Relaxed structures from a DFT study of Y on Ru's site at the prismatic ⟨a⟩ edge dislocation in Ru (P63/mmc)

They can include metastable forms and reference structures, such as a clean host or a free molecule. Learned potentials proposed many of the starting structures, and made any amorphous part.

The defect in the dipole's cell (Ru647Y), relaxed in PBEsol with the first 426 atoms held:
648
Lattice="36.5623 0 0 1.2785 27.9945 0 0 0 8.4954" pbc="T T T"
Ru 19.19 1.385 0.001
Ru 16.396 1.511 0.001
Ru 13.59 1.647 0.001
Ru 35.95 1.571 0.001
Ru 2.203 1.706 0.001
Ru 5.069 1.844 0.001
Ru 10.767 1.772 0.001
Ru 7.897 1.909 0.001
Ru 20.654 3.629 0.001
Ru 23.401 3.554 0.001
Ru 17.89 3.741 0.001
Ru 31.65 3.666 0.001
Ru 34.426 3.784 0.001
Ru 0.657 3.914 0.001
Ru 15.121 3.865 0.001
Ru 12.313 3.998 0.001
Ru 3.474 4.056 0.001
Ru 9.509 4.143 0.001
Ru 6.395 4.243 0.001
Ru 22.066 5.915 0.001
Ru 24.777 5.869 0.001
Ru 27.488 5.876 0.001
Ru 30.207 5.932 0.001
Ru 19.352 6 0.001
Ru 32.933 6.026 0.001
Ru 16.627 6.112 0.001
Ru 35.669 6.143 0.001
Ru 13.882 6.231 0.001
Ru 1.887 6.271 0.001
Ru 4.671 6.44 0
Ru 8.126 6.424 0.002
Ru 11.076 6.373 0.001
Ru 23.445 8.224 0.001
Ru 26.122 8.202 0.002
Ru 28.802 8.229 0.001
Ru 20.774 8.295 0.001
Ru 31.477 8.304 0.001
Ru 18.115 8.397 0.001
Ru 34.137 8.417 0.001
Ru 15.479 8.521 0.001
Ru 36.764 8.554 0.001
Ru 2.775 8.739 0.001
Ru 12.884 8.674 0.001
Ru 5.314 8.927 0
Ru 10.343 8.872 0.001
Ru 7.816 8.973 0
Ru 24.787 10.545 0.002
Ru 27.44 10.544 0.001
Ru 22.142 10.601 0.001
Ru 30.089 10.6 0.002
Ru 19.509 10.702 0.001
Ru 32.725 10.705 0.001
Ru 16.89 10.828 0.001
Ru 35.343 10.842 0.001
Ru 1.378 11.002 0.001
Ru 14.286 10.968 0.001
Ru 11.699 11.111 0
Ru 3.963 11.15 0
Ru 9.12 11.232 0
Ru 6.54 11.268 0
Ru 20.863 13.015 0.002
Ru 18.256 13.143 0.001
Ru 15.657 13.281 0.001
Ru 36.562 13.297 0.001
Ru 2.6 13.446 0.001
Ru 13.059 13.422 0.001
Ru 10.453 13.534 0
Ru 5.211 13.555 0
Ru 7.834 13.588 0
Ru 19.609 15.453 0.001
Ru 17.01 15.596 0.001
Ru 1.245 15.732 0.001
Ru 14.404 15.726 0.001
Ru 3.868 15.844 0.001
Ru 11.784 15.834 0.001
Ru 6.508 15.903 0
Ru 9.151 15.898 0
Ru 18.384 17.911 0.001
Ru 15.769 18.034 0.001
Ru 2.503 18.141 0.001
Ru 13.133 18.141 0.001
Ru 5.159 18.216 0.001
Ru 7.822 18.243 0
Ru 10.483 18.217 0.001
Ru 17.189 20.329 0.001
Ru 14.523 20.439 0.001
Ru 3.776 20.514 0.001
Ru 11.845 20.524 0.001
Ru 6.469 20.566 0.001
Ru 9.158 20.57 0.001
Ru 15.982 22.708 0.001
Ru 13.249 22.813 0.001
Ru 5.077 22.868 0.001
Ru 7.804 22.904 0.001
Ru 10.526 22.884 0.001
Ru 17.467 24.945 0.001
Ru 3.651 25.136 0.001
Ru 14.694 25.067 0.001
Ru 6.417 25.216 0.001
Ru 9.171 25.229 0.001
Ru 11.925 25.176 0.001
Ru 18.981 27.157 0.001
Ru 16.175 27.292 0.001
Ru 2.173 27.36 0.001
Ru 13.38 27.418 0.001
Ru 4.981 27.483 0.001
Ru 10.567 27.534 0.001
Ru 7.786 27.562 0.001
Ru 17.763 0.703 2.125
Ru 14.957 0.839 2.125
Ru 0.827 0.902 2.125
Ru 3.659 1.037 2.125
Ru 12.157 0.965 2.125
Ru 6.496 1.134 2.125
Ru 9.307 1.102 2.125
Ru 22.014 2.82 2.125
Ru 19.245 2.928 2.125
Ru 16.472 3.05 2.125
Ru 33.07 2.978 2.125
Ru 35.86 3.106 2.125
Ru 2.108 3.243 2.125
Ru 13.678 3.187 2.125
Ru 10.872 3.315 2.124
Ru 4.968 3.399 2.125
Ru 7.934 3.515 2.124
Ru 23.413 5.112 2.125
Ru 26.134 5.093 2.125
Ru 28.861 5.13 2.125
Ru 20.689 5.183 2.125
Ru 31.595 5.213 2.125
Ru 17.957 5.288 2.125
Ru 34.339 5.323 2.125
Ru 0.541 5.446 2.125
Ru 15.217 5.404 2.125
Ru 12.43 5.527 2.125
Ru 3.346 5.568 2.125
Ru 6.318 5.638 2.125
Ru 9.603 5.611 2.124
Ru 24.779 7.427 2.125
Ru 27.469 7.432 2.125
Ru 22.092 7.472 2.125
Ru 30.161 7.484 2.125
Ru 19.414 7.556 2.125
Ru 32.845 7.577 2.125
Ru 16.748 7.666 2.125
Ru 35.508 7.695 2.125
Ru 1.57 7.84 2.125
Ru 14.112 7.795 2.125
Ru 4.108 8.04 2.125
Ru 6.596 8.019 2.122
Ru 11.534 7.96 2.124
Ru 9.025 8.075 2.125
Ru 23.453 9.779 2.125
Ru 26.115 9.755 2.125
Ru 28.778 9.782 2.125
Ru 20.803 9.855 2.125
Ru 31.433 9.858 2.125
Ru 18.169 9.961 2.125
Ru 34.069 9.974 2.125
Ru 15.552 10.085 2.125
Ru 36.681 10.11 2.125
Ru 12.957 10.219 2.124
Ru 2.706 10.267 2.124
Ru 5.28 10.43 2.124
Ru 10.38 10.374 2.124
Ru 7.823 10.495 2.124
Ru 22.152 12.162 2.125
Ru 19.533 12.269 2.125
Ru 16.926 12.399 2.125
Ru 35.298 12.409 2.125
Ru 14.328 12.541 2.125
Ru 1.331 12.571 2.125
Ru 3.927 12.704 2.124
Ru 11.735 12.678 2.124
Ru 6.529 12.803 2.124
Ru 9.135 12.777 2.124
Ru 20.877 14.573 2.125
Ru 18.28 14.714 2.125
Ru 15.679 14.852 2.125
Ru 2.579 14.997 2.124
Ru 13.073 14.981 2.124
Ru 5.198 15.096 2.124
Ru 7.83 15.126 2.124
Ru 10.457 15.081 2.124
Ru 17.046 17.167 2.125
Ru 14.427 17.294 2.125
Ru 3.847 17.399 2.124
Ru 11.796 17.395 2.124
Ru 6.497 17.454 2.124
Ru 9.149 17.451 2.124
Ru 18.457 19.474 2.125
Ru 15.822 19.598 2.125
Ru 13.163 19.7 2.124
Ru 5.136 19.769 2.124
Ru 7.815 19.795 2.124
Ru 10.493 19.772 2.124
Ru 17.312 21.883 2.125
Ru 14.585 21.995 2.125
Ru 3.73 22.066 2.125
Ru 6.45 22.121 2.124
Ru 9.16 22.127 2.124
Ru 11.872 22.081 2.124
Ru 16.049 24.255 2.125
Ru 5.052 24.422 2.124
Ru 10.537 24.442 2.125
Ru 13.284 24.367 2.125
Ru 7.796 24.463 2.124
Ru 17.544 26.485 2.125
Ru 14.748 26.611 2.125
Ru 3.606 26.682 2.125
Ru 11.949 26.733 2.125
Ru 6.4 26.777 2.125
Ru 9.174 26.795 2.124
Ru 19.19 1.385 4.249
Ru 16.396 1.511 4.249
Ru 13.59 1.647 4.249
Ru 35.95 1.571 4.249
Ru 2.203 1.706 4.249
Ru 5.069 1.844 4.248
Ru 10.767 1.772 4.249
Ru 7.897 1.909 4.248
Ru 20.654 3.629 4.249
Ru 23.401 3.554 4.249
Ru 17.89 3.741 4.249
Ru 31.65 3.666 4.249
Ru 34.426 3.784 4.249
Ru 0.657 3.914 4.249
Ru 15.121 3.864 4.249
Ru 12.313 3.998 4.249
Ru 3.474 4.056 4.248
Ru 9.509 4.143 4.249
Ru 6.395 4.243 4.249
Ru 22.066 5.915 4.249
Ru 24.777 5.869 4.249
Ru 27.488 5.876 4.249
Ru 30.207 5.932 4.249
Ru 19.352 6 4.249
Ru 32.933 6.026 4.249
Ru 16.627 6.112 4.249
Ru 35.669 6.143 4.249
Ru 13.882 6.231 4.248
Ru 1.887 6.271 4.248
Ru 4.671 6.439 4.248
Ru 8.126 6.424 4.25
Ru 11.076 6.373 4.249
Ru 23.445 8.224 4.249
Ru 26.122 8.202 4.249
Ru 28.802 8.229 4.249
Ru 20.774 8.295 4.249
Ru 31.477 8.304 4.249
Ru 18.115 8.397 4.249
Ru 34.137 8.417 4.249
Ru 15.479 8.521 4.249
Ru 36.764 8.554 4.249
Ru 2.775 8.739 4.248
Ru 12.884 8.674 4.248
Ru 5.314 8.927 4.248
Ru 10.343 8.872 4.249
Ru 7.816 8.973 4.247
Ru 24.787 10.545 4.249
Ru 27.44 10.544 4.249
Ru 22.142 10.601 4.249
Ru 30.089 10.6 4.249
Ru 19.509 10.702 4.249
Ru 32.725 10.705 4.249
Ru 16.89 10.828 4.249
Ru 35.343 10.842 4.249
Ru 1.378 11.002 4.248
Ru 14.286 10.968 4.249
Ru 11.699 11.111 4.248
Ru 3.963 11.15 4.248
Ru 9.12 11.232 4.248
Ru 6.54 11.268 4.248
Ru 20.863 13.015 4.249
Ru 18.256 13.143 4.249
Ru 15.657 13.281 4.249
Ru 36.562 13.297 4.249
Ru 2.6 13.446 4.248
Ru 13.059 13.422 4.248
Ru 10.453 13.534 4.248
Ru 5.211 13.555 4.248
Ru 7.834 13.588 4.248
Ru 19.609 15.453 4.249
Ru 17.01 15.596 4.249
Ru 1.245 15.732 4.248
Ru 14.404 15.726 4.248
Ru 3.868 15.844 4.248
Ru 11.784 15.834 4.248
Ru 6.508 15.903 4.248
Ru 9.151 15.898 4.248
Ru 18.384 17.911 4.249
Ru 15.769 18.034 4.249
Ru 2.503 18.141 4.248
Ru 13.133 18.141 4.248
Ru 5.159 18.216 4.248
Ru 7.822 18.243 4.248
Ru 10.483 18.217 4.248
Ru 17.189 20.329 4.249
Ru 14.523 20.439 4.248
Ru 3.776 20.514 4.248
Ru 11.845 20.524 4.248
Ru 6.469 20.566 4.248
Ru 9.158 20.57 4.248
Ru 15.982 22.708 4.249
Ru 13.249 22.813 4.248
Ru 5.077 22.868 4.248
Ru 7.804 22.904 4.248
Ru 10.526 22.884 4.248
Ru 17.467 24.945 4.249
Ru 3.651 25.136 4.249
Ru 14.694 25.067 4.249
Ru 6.417 25.216 4.248
Ru 9.171 25.229 4.248
Ru 11.925 25.176 4.248
Ru 18.981 27.157 4.249
Ru 16.175 27.292 4.249
Ru 2.173 27.36 4.249
Ru 13.38 27.418 4.249
Ru 4.981 27.483 4.249
Ru 10.567 27.534 4.248
Ru 7.786 27.562 4.248
Ru 17.763 0.703 6.373
Ru 14.957 0.839 6.372
Ru 0.827 0.902 6.372
Ru 3.659 1.037 6.372
Ru 12.157 0.965 6.373
Ru 6.496 1.134 6.372
Ru 9.307 1.102 6.372
Ru 22.014 2.82 6.373
Ru 19.245 2.928 6.373
Ru 16.472 3.05 6.373
Ru 33.07 2.978 6.373
Ru 35.86 3.106 6.372
Ru 2.108 3.243 6.372
Ru 13.678 3.187 6.373
Ru 10.872 3.315 6.372
Ru 4.968 3.399 6.372
Ru 7.934 3.515 6.372
Ru 23.413 5.112 6.373
Ru 26.134 5.093 6.373
Ru 28.861 5.13 6.373
Ru 20.689 5.183 6.373
Ru 31.595 5.213 6.373
Ru 17.957 5.288 6.373
Ru 34.339 5.323 6.372
Ru 0.541 5.446 6.372
Ru 15.217 5.404 6.373
Ru 12.43 5.527 6.373
Ru 3.346 5.568 6.373
Ru 6.318 5.638 6.373
Ru 9.602 5.611 6.372
Ru 24.779 7.427 6.373
Ru 27.469 7.432 6.373
Ru 22.092 7.472 6.373
Ru 30.161 7.484 6.373
Ru 19.414 7.556 6.373
Ru 32.845 7.577 6.372
Ru 16.748 7.666 6.373
Ru 35.508 7.695 6.373
Ru 1.57 7.84 6.373
Ru 14.112 7.795 6.372
Ru 4.108 8.04 6.372
Ru 6.596 8.019 6.37
Ru 11.534 7.96 6.372
Ru 9.025 8.075 6.372
Ru 23.453 9.779 6.373
Ru 26.115 9.755 6.373
Ru 28.778 9.782 6.373
Ru 20.803 9.855 6.373
Ru 31.433 9.858 6.373
Ru 18.169 9.961 6.373
Ru 34.069 9.974 6.373
Ru 15.552 10.085 6.372
Ru 36.681 10.11 6.372
Ru 12.957 10.219 6.372
Ru 2.706 10.267 6.372
Ru 5.28 10.43 6.371
Ru 10.38 10.374 6.372
Ru 7.823 10.495 6.371
Ru 22.152 12.162 6.373
Ru 19.533 12.269 6.373
Ru 16.926 12.399 6.372
Ru 35.298 12.409 6.372
Ru 14.328 12.541 6.372
Ru 1.331 12.571 6.372
Ru 3.927 12.704 6.372
Ru 11.735 12.678 6.372
Ru 6.529 12.803 6.371
Ru 9.135 12.777 6.371
Ru 20.877 14.573 6.373
Ru 18.28 14.714 6.372
Ru 15.679 14.852 6.372
Ru 2.579 14.997 6.372
Ru 13.073 14.981 6.372
Ru 5.198 15.096 6.371
Ru 7.83 15.126 6.372
Ru 10.457 15.081 6.371
Ru 17.046 17.167 6.372
Ru 14.427 17.294 6.372
Ru 3.847 17.399 6.372
Ru 11.796 17.395 6.372
Ru 6.497 17.454 6.372
Ru 9.149 17.451 6.372
Ru 18.457 19.474 6.373
Ru 15.822 19.598 6.372
Ru 13.163 19.7 6.372
Ru 5.136 19.769 6.372
Ru 7.815 19.795 6.372
Ru 10.493 19.772 6.372
Ru 17.312 21.883 6.372
Ru 14.585 21.995 6.372
Ru 3.73 22.066 6.372
Ru 6.45 22.121 6.372
Ru 9.16 22.127 6.372
Ru 11.872 22.081 6.372
Ru 16.049 24.255 6.372
Ru 5.052 24.422 6.372
Ru 10.537 24.442 6.372
Ru 13.284 24.367 6.372
Ru 7.796 24.463 6.372
Ru 17.544 26.485 6.372
Ru 14.748 26.611 6.372
Ru 3.606 26.682 6.372
Ru 11.949 26.733 6.372
Ru 6.4 26.777 6.372
Ru 9.174 26.795 6.372
Ru 24.761 1.191 0.001
Ru 27.531 1.192 0.002
Ru 21.968 1.284 0.001
Ru 30.304 1.274 0.002
Ru 33.133 1.44 0.002
Ru 26.145 3.525 0.001
Ru 28.886 3.562 0.002
Ru 23.481 12.924 0.002
Ru 26.105 12.875 0.002
Ru 28.74 12.894 0.001
Ru 31.363 12.987 0.001
Ru 33.967 13.13 0.002
Ru 24.809 15.241 0.001
Ru 27.417 15.188 0.002
Ru 22.208 15.327 0.001
Ru 30.026 15.269 0
Ru 32.621 15.413 0.001
Ru 35.209 15.579 0.001
Ru 26.154 17.536 0.006
Ru 23.575 17.653 0.001
Ru 31.265 17.7 0.007
Ru 20.993 17.779 0.001
Ru 33.845 17.868 0.002
Ru 36.445 18.019 0.002
Ru 24.96 19.892 0.009
Ru 22.435 20.079 0.004
Ru 32.42 20.141 0.004
Ru 19.827 20.199 0.001
Ru 35.024 20.296 0
Ru 1.107 20.421 0.001
Ru 24.191 22.382 0.001
Ru 21.415 22.479 0.001
Ru 33.441 22.543 0
Ru 18.697 22.591 0.001
Ru 36.191 22.675 0.002
Ru 2.351 22.788 0.001
Ru 28.794 24.353 0.047
Ru 22.995 24.706 0.001
Ru 20.216 24.827 0
Ru 34.649 24.888 0.003
Ru 37.443 25.026 0
Ru 27.428 26.82 0.004
Ru 30.213 26.867 0.002
Ru 21.75 27.05 0.001
Ru 33.124 27.09 0
Ru 35.922 27.228 0
Ru 26.154 0.407 2.125
Ru 23.334 0.486 2.125
Ru 28.916 0.455 2.125
Ru 20.547 0.593 2.125
Ru 31.761 0.626 2.125
Ru 34.572 0.769 2.125
Ru 24.77 2.76 2.125
Ru 27.523 2.764 2.125
Ru 30.279 2.839 2.125
Ru 24.785 12.102 2.125
Ru 27.428 12.094 2.125
Ru 30.07 12.149 2.125
Ru 32.695 12.257 2.125
Ru 26.107 14.417 2.125
Ru 28.734 14.432 2.125
Ru 23.49 14.477 2.125
Ru 31.349 14.532 2.125
Ru 33.948 14.69 2.125
Ru 36.542 14.853 2.125
Ru 27.43 16.724 2.125
Ru 24.845 16.799 2.125
Ru 30.013 16.803 2.125
Ru 22.254 16.895 2.125
Ru 19.659 17.033 2.125
Ru 32.588 16.984 2.125
Ru 35.178 17.139 2.125
Ru 1.222 17.29 2.125
Ru 28.704 19.012 2.125
Ru 26.207 19.06 2.125
Ru 23.645 19.185 2.125
Ru 31.207 19.243 2.125
Ru 21.076 19.336 2.125
Ru 33.775 19.425 2.125
Ru 36.386 19.578 2.125
Ru 2.469 19.692 2.125
Ru 25.41 21.49 2.124
Ru 22.741 21.668 2.125
Y 28.886 21.746 2.126
Ru 32.181 21.668 2.126
Ru 20.001 21.758 2.125
Ru 34.862 21.855 2.125
Ru 1.025 21.969 2.125
Ru 27.05 23.801 2.124
Ru 24.358 23.914 2.125
Ru 30.592 23.931 2.125
Ru 21.544 24.015 2.125
Ru 18.798 24.133 2.125
Ru 33.286 24.08 2.125
Ru 36.1 24.216 2.125
Ru 2.292 24.334 2.125
Ru 28.804 26.014 2.125
Ru 25.942 26.145 2.125
Ru 23.107 26.252 2.125
Ru 31.739 26.27 2.126
Ru 20.321 26.364 2.125
Ru 34.56 26.426 2.125
Ru 37.366 26.561 2.125
Ru 24.761 1.191 4.249
Ru 27.531 1.191 4.249
Ru 21.968 1.284 4.249
Ru 30.304 1.274 4.249
Ru 33.133 1.439 4.248
Ru 26.144 3.525 4.249
Ru 28.886 3.562 4.248
Ru 23.481 12.924 4.248
Ru 26.105 12.875 4.249
Ru 28.74 12.894 4.25
Ru 31.363 12.987 4.25
Ru 33.967 13.13 4.248
Ru 24.809 15.241 4.249
Ru 27.417 15.188 4.248
Ru 22.208 15.327 4.249
Ru 32.621 15.413 4.249
Ru 35.209 15.579 4.249
Ru 26.154 17.536 4.244
Ru 23.575 17.653 4.249
Ru 31.265 17.7 4.244
Ru 20.993 17.779 4.249
Ru 33.845 17.868 4.248
Ru 36.445 18.019 4.248
Ru 24.96 19.893 4.241
Ru 22.435 20.078 4.247
Ru 32.42 20.141 4.247
Ru 19.828 20.199 4.249
Ru 1.107 20.421 4.248
Ru 24.191 22.382 4.249
Ru 21.415 22.479 4.248
Ru 18.697 22.591 4.249
Ru 36.191 22.675 4.249
Ru 2.351 22.788 4.249
Ru 28.793 24.353 4.202
Ru 22.995 24.706 4.249
Ru 20.217 24.827 4.25
Ru 34.649 24.888 4.248
Ru 27.428 26.819 4.246
Ru 30.212 26.867 4.249
Ru 21.75 27.05 4.249
Ru 35.922 27.228 4.25
Ru 30.025 15.269 4.25
Ru 28.702 17.514 4.254
Ru 29.901 19.95 4.324
Ru 27.456 19.971 4.275
Ru 35.024 20.296 4.25
Ru 26.97 22.267 4.317
Ru 30.749 22.356 4.321
Ru 33.441 22.543 4.25
Ru 25.8 24.608 4.273
Ru 31.875 24.752 4.264
Ru 37.443 25.026 4.25
Ru 24.553 26.939 4.256
Ru 33.123 27.091 4.25
Ru 26.156 0.407 6.373
Ru 23.338 0.488 6.373
Ru 28.917 0.46 6.373
Ru 20.547 0.592 6.373
Ru 31.763 0.63 6.373
Ru 34.573 0.771 6.373
Ru 24.772 2.759 6.373
Ru 27.523 2.765 6.373
Ru 30.278 2.838 6.373
Ru 24.785 12.102 6.373
Ru 27.428 12.093 6.373
Ru 30.07 12.148 6.373
Ru 32.696 12.257 6.373
Ru 26.105 14.414 6.373
Ru 28.734 14.435 6.373
Ru 23.488 14.473 6.373
Ru 31.351 14.534 6.373
Ru 33.949 14.686 6.373
Ru 36.543 14.853 6.373
Ru 27.421 16.715 6.373
Ru 24.842 16.794 6.373
Ru 30.011 16.816 6.373
Ru 22.252 16.893 6.373
Ru 19.658 17.033 6.373
Ru 32.588 16.976 6.373
Ru 35.179 17.14 6.373
Ru 1.222 17.29 6.372
Ru 26.18 19.026 6.372
Ru 28.663 19.04 6.373
Ru 23.641 19.191 6.373
Ru 31.228 19.217 6.373
Ru 21.076 19.335 6.373
Ru 33.779 19.426 6.373
Ru 36.388 19.575 6.373
Ru 2.47 19.691 6.372
Ru 25.385 21.461 6.373
Ru 29.216 21.577 6.375
Ru 22.743 21.669 6.373
Ru 32.169 21.672 6.373
Ru 19.999 21.757 6.373
Ru 34.867 21.853 6.373
Ru 1.026 21.97 6.373
Ru 27.236 23.736 6.372
Ru 24.354 23.903 6.372
Ru 30.485 23.924 6.374
Ru 21.553 24.015 6.373
Ru 18.797 24.133 6.372
Ru 33.295 24.078 6.373
Ru 36.091 24.216 6.373
Ru 2.295 24.334 6.373
Ru 28.797 26.011 6.373
Ru 25.984 26.138 6.373
Ru 23.105 26.247 6.373
Ru 31.729 26.28 6.373
Ru 20.324 26.365 6.372
Ru 34.554 26.423 6.373
Ru 37.365 26.561 6.373
Ru 29.901 19.949 8.422
Ru 26.971 22.269 8.43
Ru 30.751 22.356 8.425
Ru 28.702 17.514 8.492
Ru 27.456 19.973 8.47
Ru 25.799 24.608 8.473
Ru 31.875 24.753 8.482
Ru 24.553 26.939 8.489
